Relaxed surfaces of MoZnGeO6 (Pbcn)

Miller indices refer to the conventional cell with roughly a = 4.5 Å, b = 16.9 Å, c = 4.8 Å. A slab's termination, or an adsorbate's site, needn't be the most stable one. Unless it was free, the lattice is the bulk crystal's, which may come from another functional.

A (010) slab (8 Ge, 8 Mo, 48 O and 8 Zn atoms), relaxed in r2SCAN:
72
Lattice="4.8191 0 0 0 9.0153 0 0 0 30.4016" pbc="T T F"
O 0.401 2.508 6.253
O 2.689 1.015 6.934
O 2.505 6.257 7.244
O 0.078 7.756 7.207
Mo 1.442 2.112 7.516
O 2.163 3.604 8.142
Mo 1.267 6.966 8.191
Zn 3.758 0.107 8.304
Zn 3.445 4.778 8.742
O 0.409 1.271 8.838
O 0.372 5.502 8.936
O 2.084 8.347 9.023
O 2.481 5.953 10.133
O 4.551 8.114 10.057
O 2.636 1.442 10.179
O 4.382 3.675 10.209
Ge 1.156 0.382 10.446
Ge 0.951 4.825 10.629
Ge 3.487 7.173 11.191
Ge 3.508 2.536 11.27
O 1.932 3.642 11.54
O 0.18 1.411 11.612
O 1.992 8.158 11.597
O 0.066 5.992 11.657
O 4.127 3.522 12.917
O 4.149 8.059 12.927
O 2.719 1.422 12.953
O 2.653 5.898 12.962
Zn 1.033 2.526 13.136
Zn 1.039 7.068 13.152
Mo 3.486 0.302 14.078
Mo 3.446 4.798 14.072
O 1.945 3.646 14.526
O 0.14 5.662 14.542
O 0.171 1.163 14.553
O 1.971 8.163 14.55
O 2.626 5.58 15.742
O 2.653 1.067 15.759
O 4.432 3.547 15.764
O 4.449 8.077 15.757
Mo 1.118 4.423 16.219
Mo 1.157 8.92 16.217
Zn 3.582 6.706 17.135
Zn 3.573 2.147 17.18
O 1.919 3.302 17.29
O 1.912 7.806 17.327
O 0.49 1.175 17.408
O 0.428 5.661 17.398
O 2.682 0.96 18.734
O 4.431 3.193 18.744
O 2.595 5.579 18.655
O 4.501 7.74 18.707
Ge 1.126 1.939 19.07
Ge 1.09 6.611 19.108
Ge 3.406 4.341 19.645
Ge 3.598 8.889 19.895
O 1.996 3.19 20.01
O 0.248 0.951 20.223
O 0.121 5.446 20.198
O 2.155 7.62 20.225
O 4.503 7.82 21.299
O 2.827 4.953 21.358
O 2.842 0.765 21.499
Zn 1.084 4.214 21.531
Zn 1.371 8.596 21.997
Mo 3.695 6.431 22.128
O 4.644 3.088 22.236
Mo 3.899 1.588 22.821
O 0.094 5.748 23.105
O 2.481 7.211 23.091
O 0.309 0.469 23.392
O 2.861 1.974 24.088

A (010) slab with OH added as an adsorbate (16 Ge, 1 H, 16 Mo, 97 O and 16 Zn atoms, net moment 1 μB), relaxed in r2SCAN with the first 72 atoms held:
146
Lattice="-9.6383 0 0 -4.8191 -9.0153 0 0 0 30.4016" pbc="T T F"
O -9.238 -6.507 5.003
O -4.418 -6.507 5.003
O -11.769 -8 5.684
O -6.949 -8 5.684
O -7.134 -2.759 5.994
O -2.314 -2.759 5.994
O -9.561 -1.259 5.957
O -4.741 -1.259 5.957
Mo -13.015 -6.903 6.266
Mo -8.196 -6.903 6.266
O -12.294 -5.411 6.892
O -7.475 -5.411 6.892
Mo -8.371 -2.05 6.941
Mo -3.552 -2.05 6.941
Zn -10.7 -8.908 7.054
Zn -5.88 -8.908 7.054
Zn -11.013 -4.237 7.492
Zn -6.194 -4.237 7.492
O -9.229 -7.745 7.588
O -4.41 -7.745 7.588
O -9.267 -3.513 7.686
O -4.447 -3.513 7.686
O -7.554 -0.669 7.773
O -2.735 -0.669 7.773
O -9.907 -0.901 8.807
O -5.088 -0.901 8.807
O -11.822 -7.573 8.929
O -7.003 -7.573 8.929
O -7.158 -3.063 8.883
O -2.339 -3.063 8.883
O -10.075 -5.34 8.959
O -5.256 -5.34 8.959
Ge -13.301 -8.633 9.196
Ge -8.482 -8.633 9.196
Ge -8.687 -4.19 9.379
Ge -3.868 -4.19 9.379
Ge -6.151 -1.843 9.941
Ge -1.332 -1.843 9.941
Ge -10.95 -6.48 10.02
Ge -6.13 -6.48 10.02
O -7.706 -5.373 10.29
O -2.887 -5.373 10.29
O -7.647 -0.857 10.347
O -2.828 -0.857 10.347
O -9.458 -7.604 10.362
O -4.639 -7.604 10.362
O -9.573 -3.024 10.407
O -4.754 -3.024 10.407
O -11.738 -7.594 11.703
O -6.919 -7.594 11.703
O -10.33 -5.494 11.667
O -5.511 -5.494 11.667
O -6.985 -3.117 11.712
O -2.166 -3.117 11.712
O -5.489 -0.956 11.677
O -0.67 -0.956 11.677
Zn -8.605 -6.489 11.886
Zn -3.786 -6.489 11.886
Zn -8.6 -1.948 11.902
Zn -3.781 -1.948 11.902
Mo -10.971 -8.714 12.828
Mo -6.152 -8.714 12.828
Mo -11.011 -4.217 12.822
Mo -6.192 -4.217 12.822
O -9.467 -7.853 13.303
O -4.648 -7.853 13.303
O -7.693 -5.37 13.276
O -2.874 -5.37 13.276
O -9.499 -3.353 13.292
O -4.679 -3.353 13.292
O -7.667 -0.852 13.3
O -2.848 -0.852 13.3
O -11.813 -7.937 14.505
O -6.993 -7.94 14.51
O -10.029 -5.468 14.507
O -5.208 -5.46 14.516
O -7.001 -3.453 14.498
O -2.186 -3.444 14.496
O -10.002 -0.944 14.486
O -5.192 -0.945 14.514
Mo -8.503 -4.623 14.956
Mo -3.691 -4.609 14.955
Mo -8.5 -0.077 14.981
Mo -3.68 -0.079 14.982
Zn -6.08 -6.854 15.942
Zn -10.872 -6.812 15.908
Zn -6.07 -2.367 15.909
Zn -1.253 -2.345 15.883
O -4.383 -7.849 16.14
O -12.547 -5.696 16.067
O -7.726 -5.719 16.065
O -9.163 -3.351 16.128
O -7.709 -1.217 16.054
O -2.918 -1.214 16.061
O -9.185 -7.861 16.179
O -4.345 -3.332 16.156
O -11.878 -7.927 17.403
O -10.02 -1.297 17.377
O -7.022 -7.982 17.495
O -9.96 -5.789 17.464
O -5.15 -5.781 17.46
O -6.956 -3.515 17.468
O -2.139 -3.505 17.486
O -5.226 -1.307 17.503
Ge -3.714 -2.552 17.808
Ge -8.536 -2.511 17.763
Ge -8.547 -6.945 17.887
Ge -3.75 -6.917 17.874
Ge -6.267 -0.151 18.409
Ge -1.344 -0.244 18.523
Ge -10.844 -4.61 18.629
Ge -6.068 -4.626 18.631
O -7.654 -1.31 18.765
O -2.909 -1.261 18.771
O -9.349 -3.556 18.935
O -9.581 -8.067 18.966
O -4.674 -8.077 18.961
O -12.321 -5.871 18.959
O -7.533 -5.828 18.955
O -4.579 -3.556 18.973
O -0.704 -1.224 19.996
O -11.708 -8.53 20.105
O -7.038 -8.29 20.14
O -9.999 -5.673 20.053
O -5.197 -5.692 20.058
O -11.583 -3.662 20.177
O -6.808 -3.685 20.267
Zn -8.622 -0.331 20.317
Zn -3.804 -0.251 20.346
Zn -3.465 -4.849 20.601
Zn -8.362 -4.802 20.713
Mo -10.848 -7.049 20.878
Mo -6.12 -6.953 20.997
O -5.085 -1.384 21.012
Mo -10.522 -2.623 21.369
Mo -5.734 -2.926 21.587
O -12.085 -6.27 21.802
O -9.658 -7.734 21.889
O -7.278 -6.055 21.936
O -8.901 -1.426 21.869
O -4.971 -7.703 21.994
O -9.54 -3.913 22.045
O -4.424 -3.98 22.078
H -8.187 -1.838 22.401
O -2.024 -2.13 22.497
O -6.736 -2.633 22.932

A (010) slab (16 Ge, 16 Mo, 96 O and 16 Zn atoms), relaxed in r2SCAN with the first 72 atoms held:
144
Lattice="-9.6383 0 0 -4.8191 -9.0153 0 0 0 30.4016" pbc="T T F"
O -9.238 -6.507 5.003
O -4.418 -6.507 5.003
O -11.769 -8 5.684
O -6.949 -8 5.684
O -7.134 -2.759 5.994
O -2.314 -2.759 5.994
O -9.561 -1.259 5.957
O -4.741 -1.259 5.957
Mo -13.015 -6.903 6.266
Mo -8.196 -6.903 6.266
O -12.294 -5.411 6.892
O -7.475 -5.411 6.892
Mo -8.371 -2.05 6.941
Mo -3.552 -2.05 6.941
Zn -10.7 -8.908 7.054
Zn -5.88 -8.908 7.054
Zn -11.013 -4.237 7.492
Zn -6.194 -4.237 7.492
O -9.229 -7.745 7.588
O -4.41 -7.745 7.588
O -9.267 -3.513 7.686
O -4.447 -3.513 7.686
O -7.554 -0.669 7.773
O -2.735 -0.669 7.773
O -9.907 -0.901 8.807
O -5.088 -0.901 8.807
O -11.822 -7.573 8.929
O -7.003 -7.573 8.929
O -7.158 -3.063 8.883
O -2.339 -3.063 8.883
O -10.075 -5.34 8.959
O -5.256 -5.34 8.959
Ge -13.301 -8.633 9.196
Ge -8.482 -8.633 9.196
Ge -8.687 -4.19 9.379
Ge -3.868 -4.19 9.379
Ge -6.151 -1.843 9.941
Ge -1.332 -1.843 9.941
Ge -10.95 -6.48 10.02
Ge -6.13 -6.48 10.02
O -7.706 -5.373 10.29
O -2.887 -5.373 10.29
O -7.647 -0.857 10.347
O -2.828 -0.857 10.347
O -9.458 -7.604 10.362
O -4.639 -7.604 10.362
O -9.573 -3.024 10.407
O -4.754 -3.024 10.407
O -11.738 -7.594 11.703
O -6.919 -7.594 11.703
O -10.33 -5.494 11.667
O -5.511 -5.494 11.667
O -6.985 -3.117 11.712
O -2.166 -3.117 11.712
O -5.489 -0.956 11.677
O -0.67 -0.956 11.677
Zn -8.605 -6.489 11.886
Zn -3.786 -6.489 11.886
Zn -8.6 -1.948 11.902
Zn -3.781 -1.948 11.902
Mo -10.971 -8.714 12.828
Mo -6.152 -8.714 12.828
Mo -11.011 -4.217 12.822
Mo -6.192 -4.217 12.822
O -9.467 -7.853 13.303
O -4.648 -7.853 13.303
O -7.693 -5.37 13.276
O -2.874 -5.37 13.276
O -9.499 -3.353 13.292
O -4.679 -3.353 13.292
O -7.667 -0.852 13.3
O -2.848 -0.852 13.3
O -11.814 -7.931 14.494
O -6.994 -7.947 14.513
O -10.028 -5.455 14.512
O -5.204 -5.455 14.5
O -7.003 -3.445 14.498
O -2.193 -3.445 14.493
O -10.006 -0.942 14.49
O -5.187 -0.944 14.513
Mo -8.504 -4.596 14.962
Mo -3.696 -4.599 14.958
Mo -8.499 -0.067 14.967
Mo -3.678 -0.082 14.992
Zn -10.851 -6.809 15.884
Zn -6.092 -6.826 15.923
Zn -10.882 -2.331 15.871
Zn -6.075 -2.345 15.922
O -7.711 -1.195 16.048
O -9.182 -7.858 16.148
O -4.384 -7.821 16.115
O -12.548 -5.709 16.085
O -7.732 -5.698 16.074
O -9.165 -3.329 16.137
O -4.354 -3.32 16.12
O -2.927 -1.227 16.108
O -11.843 -7.909 17.383
O -5.158 -5.702 17.405
O -2.13 -3.497 17.43
O -10.011 -1.26 17.39
O -7.031 -7.953 17.463
O -9.921 -5.777 17.467
O -6.989 -3.471 17.472
O -5.187 -1.246 17.497
Ge -3.723 -6.836 17.753
Ge -3.662 -2.46 17.772
Ge -8.541 -2.449 17.792
Ge -8.503 -6.904 17.917
Ge -6.265 -0.138 18.403
Ge -1.296 -0.161 18.5
Ge -10.889 -4.638 18.562
Ge -6.014 -4.535 18.597
O -2.761 -1.3 18.841
O -7.661 -1.243 18.771
O -4.679 -7.953 18.857
O -12.306 -5.868 18.913
O -9.442 -3.485 18.945
O -4.552 -3.469 18.909
O -9.538 -8.019 19.001
O -7.473 -5.801 18.99
O -5.158 -5.606 20.01
O -11.595 -8.547 20.15
O -6.992 -8.28 20.088
O -9.951 -5.608 20.097
O -2.056 -3.757 20.136
O -10.06 -1.08 20.09
O -6.758 -3.613 20.238
Zn -3.731 -0.318 20.308
Zn -13.425 -8.905 20.385
Zn -8.367 -4.599 20.614
Zn -3.444 -4.983 20.749
Mo -10.694 -7.06 20.884
Mo -6.111 -6.883 20.871
Mo -10.688 -2.519 21.037
O -5.008 -1.353 21.102
Mo -5.708 -2.894 21.618
O -4.856 -7.717 21.755
O -11.989 -6.33 21.8
O -9.519 -7.69 21.931
O -7.218 -6.021 21.874
O -9.383 -3.342 21.852
O -4.441 -4.011 22.125
O -2.096 -1.857 22.188
O -6.727 -2.59 22.924

A (010) slab (16 Ge, 16 Mo, 96 O and 16 Zn atoms), relaxed in HSE06+D4 with the first 72 atoms held:
144
Lattice="-9.6383 0 0 -4.8191 -9.0153 0 0 0 30.4016" pbc="T T F"
O -9.238 -6.507 5.003
O -4.418 -6.507 5.003
O -11.769 -8 5.684
O -6.949 -8 5.684
O -7.134 -2.759 5.994
O -2.314 -2.759 5.994
O -9.561 -1.259 5.957
O -4.741 -1.259 5.957
Mo -13.015 -6.903 6.266
Mo -8.196 -6.903 6.266
O -12.294 -5.411 6.892
O -7.475 -5.411 6.892
Mo -8.371 -2.05 6.941
Mo -3.552 -2.05 6.941
Zn -10.7 -8.908 7.054
Zn -5.88 -8.908 7.054
Zn -11.013 -4.237 7.492
Zn -6.194 -4.237 7.492
O -9.229 -7.745 7.588
O -4.41 -7.745 7.588
O -9.267 -3.513 7.686
O -4.447 -3.513 7.686
O -7.554 -0.669 7.773
O -2.735 -0.669 7.773
O -9.907 -0.901 8.807
O -5.088 -0.901 8.807
O -11.822 -7.573 8.929
O -7.003 -7.573 8.929
O -7.158 -3.063 8.883
O -2.339 -3.063 8.883
O -10.075 -5.34 8.959
O -5.256 -5.34 8.959
Ge -13.301 -8.633 9.196
Ge -8.482 -8.633 9.196
Ge -8.687 -4.19 9.379
Ge -3.868 -4.19 9.379
Ge -6.151 -1.843 9.941
Ge -1.332 -1.843 9.941
Ge -10.95 -6.48 10.02
Ge -6.13 -6.48 10.02
O -7.706 -5.373 10.29
O -2.887 -5.373 10.29
O -7.647 -0.857 10.347
O -2.828 -0.857 10.347
O -9.458 -7.604 10.362
O -4.639 -7.604 10.362
O -9.573 -3.024 10.407
O -4.754 -3.024 10.407
O -11.738 -7.594 11.703
O -6.919 -7.594 11.703
O -10.33 -5.494 11.667
O -5.511 -5.494 11.667
O -6.985 -3.117 11.712
O -2.166 -3.117 11.712
O -5.489 -0.956 11.677
O -0.67 -0.956 11.677
Zn -8.605 -6.489 11.886
Zn -3.786 -6.489 11.886
Zn -8.6 -1.948 11.902
Zn -3.781 -1.948 11.902
Mo -10.971 -8.714 12.828
Mo -6.152 -8.714 12.828
Mo -11.011 -4.217 12.822
Mo -6.192 -4.217 12.822
O -9.467 -7.853 13.303
O -4.648 -7.853 13.303
O -7.693 -5.37 13.276
O -2.874 -5.37 13.276
O -9.499 -3.353 13.292
O -4.679 -3.353 13.292
O -7.667 -0.852 13.3
O -2.848 -0.852 13.3
O -11.808 -7.962 14.476
O -6.989 -7.962 14.476
O -10.022 -5.454 14.488
O -5.203 -5.454 14.488
O -7.015 -3.448 14.458
O -2.196 -3.448 14.458
O -10.004 -0.923 14.478
O -5.185 -0.923 14.478
Mo -8.522 -4.602 14.931
Mo -3.703 -4.602 14.931
Mo -8.484 -0.104 14.93
Mo -3.665 -0.104 14.93
Zn -10.876 -2.326 15.841
Zn -6.057 -2.326 15.841
Zn -10.884 -6.886 15.896
Zn -6.065 -6.886 15.896
O -12.542 -5.704 15.979
O -7.723 -5.704 15.979
O -7.736 -1.205 16.018
O -2.917 -1.205 16.018
O -9.132 -7.844 16.11
O -4.312 -7.844 16.11
O -9.195 -3.36 16.103
O -4.376 -3.36 16.103
O -7.045 -3.455 17.345
O -2.225 -3.455 17.345
O -11.776 -8.078 17.426
O -6.957 -8.078 17.426
O -9.958 -1.299 17.393
O -5.139 -1.299 17.393
O -10.022 -5.849 17.45
O -5.203 -5.849 17.45
Ge -13.332 -7.113 17.767
Ge -8.513 -7.113 17.767
Ge -8.56 -2.439 17.788
Ge -3.741 -2.439 17.788
Ge -11.053 -4.694 18.32
Ge -6.233 -4.694 18.32
Ge -6.05 -0.163 18.566
Ge -1.231 -0.163 18.566
O -12.455 -5.853 18.675
O -7.636 -5.853 18.675
O -9.396 -8.107 18.902
O -4.577 -8.107 18.902
O -9.524 -3.594 18.868
O -4.705 -3.594 18.868
O -7.499 -1.416 18.879
O -2.68 -1.416 18.879
O -11.64 -4.075 20.013
O -6.821 -4.075 20.013
O -9.985 -1.237 19.964
O -5.166 -1.237 19.964
O -11.62 -8.28 20.152
O -6.801 -8.28 20.152
Zn -8.557 -4.835 20.173
Zn -3.737 -4.835 20.173
Zn -8.295 -0.432 20.625
Zn -3.476 -0.432 20.625
O -9.85 -5.95 20.839
O -5.031 -5.95 20.839
Mo -10.791 -2.609 20.796
Mo -5.972 -2.609 20.796
Mo -10.577 -7.434 21.447
Mo -5.757 -7.434 21.447
O -7.186 -1.84 21.734
O -2.366 -1.84 21.734
O -9.605 -3.279 21.787
O -4.786 -3.279 21.787
O -14.171 -8.531 22.021
O -9.352 -8.531 22.021
O -11.606 -7.033 22.698
O -6.787 -7.033 22.698
